Relaxed structures: P4/mmm MnGa(001) on R-3m Al4C3(0001)

6 cells of MnGa(001) on 5 of Al4C3(0001), with [010] along [10-10]; the film is strained by +4.3% and +0.3% in the plane and −2.5% along its normal. The learned potential PET-MAD placed the film on the substrate, for up to three pairs of terminations. DFT then relaxed up to 6 Å on each side of the interface, with the rest of the substrate held and the rest of the film rigid, and the same atoms of each slab alone.

The interface (60 Al, 45 C, 24 Ga and 24 Mn atoms), relaxed in r2SCAN+rVV10:
153
Lattice="0 5.7685 0 -8.3261 -2.8842 0 0 0 50.4" pbc="T T F"
Al -4.997 -0.966 6.562
Al -6.662 1.918 6.562
Al -3.332 1.918 6.562
Al -0.002 1.918 6.562
Al -1.667 4.802 6.562
C -6.663 -0.005 6.798
C -3.332 -0.005 6.798
C -4.997 2.879 6.798
C -1.667 2.879 6.798
C -0.002 5.763 6.798
Al -6.659 -0.004 8.74
Al -3.329 -0.004 8.74
Al -8.324 2.881 8.74
Al -4.994 2.881 8.74
Al -1.663 2.881 8.74
C -4.996 -0.965 9.747
C -6.661 1.92 9.747
C -3.33 1.919 9.747
C 0 1.919 9.747
C -1.665 4.804 9.747
Al -6.66 -1.928 10.728
Al -8.325 0.957 10.728
Al -4.994 0.957 10.728
Al -1.664 0.957 10.728
Al -3.329 3.841 10.728
C -6.661 -1.923 12.637
C -4.996 0.961 12.637
C -1.665 0.961 12.637
C -3.33 3.846 12.637
C 0 3.846 12.637
Al -4.996 -0.961 12.975
Al -6.661 1.923 12.975
Al -3.33 1.923 12.975
Al 0 1.923 12.975
Al -1.665 4.807 12.975
Al -6.661 -1.923 14.793
Al -4.996 0.961 14.793
Al -1.665 0.961 14.793
Al -3.33 3.846 14.793
Al 0 3.846 14.793
C -4.996 -0.961 15.13
C -6.661 1.923 15.13
C -3.33 1.923 15.13
C 0 1.923 15.13
C -1.665 4.807 15.13
Al -4.996 -0.961 17.043
Al -6.661 1.923 17.043
Al -3.33 1.923 17.043
Al 0 1.923 17.043
Al -1.665 4.807 17.043
C -6.661 -1.923 18.034
C -4.996 0.961 18.034
C -1.665 0.961 18.034
C -3.33 3.846 18.034
C 0 3.846 18.034
Al -6.661 0 19.025
Al -3.33 0 19.025
Al 0 0 19.025
Al -4.996 2.884 19.025
Al -1.665 2.884 19.025
C -6.661 0 20.937
C -3.33 0 20.937
C 0 0 20.937
C -4.996 2.884 20.937
C -1.665 2.884 20.937
Al -6.661 -1.923 21.274
Al -4.996 0.961 21.274
Al -1.665 0.961 21.274
Al -3.33 3.846 21.274
Al 0 3.846 21.274
Al -6.661 0 23.093
Al -3.33 0 23.093
Al 0 0 23.093
Al -4.996 2.884 23.093
Al -1.665 2.884 23.093
C -6.661 -1.923 23.43
C -4.996 0.961 23.43
C -1.665 0.961 23.43
C -3.33 3.846 23.43
C 0 3.846 23.43
Al -6.659 -1.929 25.344
Al -4.996 0.964 25.344
Al -1.665 0.964 25.342
Al -3.333 3.84 25.343
Al 0 3.848 25.342
C -6.657 0.001 26.328
C -3.335 0.001 26.328
C -1.661 2.88 26.337
C -0.004 5.764 26.338
C -4.996 2.878 26.359
Al -8.299 -0.958 27.322
Al -4.997 -0.948 27.327
Al -6.679 1.915 27.348
Al -3.31 1.915 27.345
Al -1.693 4.81 27.321
C -8.278 -0.945 29.241
C -1.712 4.823 29.241
C -4.996 -0.941 29.25
C -6.691 1.947 29.287
C -3.295 1.946 29.282
Al -0.058 0.029 29.517
Al -4.991 2.91 29.51
Al -1.604 2.914 29.516
Al -6.629 0.044 29.574
Al -3.361 0.044 29.571
Mn -8 -1.114 31.43
Mn -5.004 -1.106 31.424
Mn -2.015 4.654 31.432
Mn -7.588 1.698 31.591
Mn -2.435 1.703 31.58
Mn -5.014 1.689 31.753
Ga -0.83 0.304 33.236
Ga -0.865 3.184 33.238
Ga -6.409 3.282 33.226
Ga -3.613 3.28 33.226
Ga -6.426 0.194 33.285
Ga -3.594 0.197 33.283
Mn -5.011 -1.151 35.048
Mn -7.812 -1.149 35.041
Mn -7.772 1.744 34.996
Mn -5.011 1.748 34.973
Mn -2.25 1.747 34.997
Mn -2.211 4.623 35.038
Ga -6.399 0.297 36.788
Ga -3.623 0.297 36.788
Ga -0.848 0.297 36.788
Ga -6.399 3.181 36.788
Ga -3.623 3.181 36.788
Ga -0.848 3.181 36.788
Mn -7.786 -1.145 38.562
Mn -5.011 -1.145 38.562
Mn -7.786 1.739 38.562
Mn -5.011 1.739 38.562
Mn -2.236 1.739 38.562
Mn -2.236 4.623 38.562
Ga -6.399 0.297 40.337
Ga -3.623 0.297 40.337
Ga -0.848 0.297 40.337
Ga -6.399 3.181 40.337
Ga -3.623 3.181 40.337
Ga -0.848 3.181 40.337
Mn -7.786 -1.145 42.112
Mn -5.011 -1.145 42.112
Mn -7.786 1.739 42.112
Mn -5.011 1.739 42.112
Mn -2.236 1.739 42.112
Mn -2.236 4.623 42.112
Ga -6.399 0.297 43.886
Ga -3.623 0.297 43.886
Ga -0.848 0.297 43.886
Ga -6.399 3.181 43.886
Ga -3.623 3.181 43.886
Ga -0.848 3.181 43.886

The strained slab of P4/mmm MnGa(001) alone (24 Ga and 24 Mn atoms), relaxed in r2SCAN+rVV10:
48
Lattice="0 5.7685 0 -8.3261 -2.8842 0 0 0 25.6" pbc="T T F"
Mn -7.789 -1.166 6.659
Mn -5.014 -1.166 6.659
Mn -7.789 1.718 6.659
Mn -5.014 1.718 6.659
Mn -2.239 1.718 6.659
Mn -2.239 4.603 6.659
Ga -6.402 0.276 8.392
Ga -3.626 0.276 8.392
Ga -0.851 0.276 8.392
Ga -6.402 3.16 8.392
Ga -3.626 3.16 8.392
Ga -0.851 3.16 8.392
Mn -7.789 -1.166 10.148
Mn -5.014 -1.166 10.148
Mn -7.789 1.718 10.148
Mn -5.014 1.718 10.148
Mn -2.239 1.718 10.148
Mn -2.239 4.603 10.148
Ga -6.402 0.276 11.913
Ga -3.626 0.276 11.913
Ga -0.851 0.276 11.913
Ga -6.402 3.16 11.913
Ga -3.626 3.16 11.913
Ga -0.851 3.16 11.913
Mn -7.789 -1.166 13.687
Mn -5.014 -1.166 13.687
Mn -7.789 1.718 13.687
Mn -5.014 1.718 13.687
Mn -2.239 1.718 13.687
Mn -2.239 4.603 13.687
Ga -6.402 0.276 15.462
Ga -3.626 0.276 15.462
Ga -0.851 0.276 15.462
Ga -6.402 3.16 15.462
Ga -3.626 3.16 15.462
Ga -0.851 3.16 15.462
Mn -7.789 -1.166 17.236
Mn -5.014 -1.166 17.236
Mn -7.789 1.718 17.236
Mn -5.014 1.718 17.236
Mn -2.239 1.718 17.236
Mn -2.239 4.603 17.236
Ga -6.402 0.276 19.011
Ga -3.626 0.276 19.011
Ga -0.851 0.276 19.011
Ga -6.402 3.16 19.011
Ga -3.626 3.16 19.011
Ga -0.851 3.16 19.011
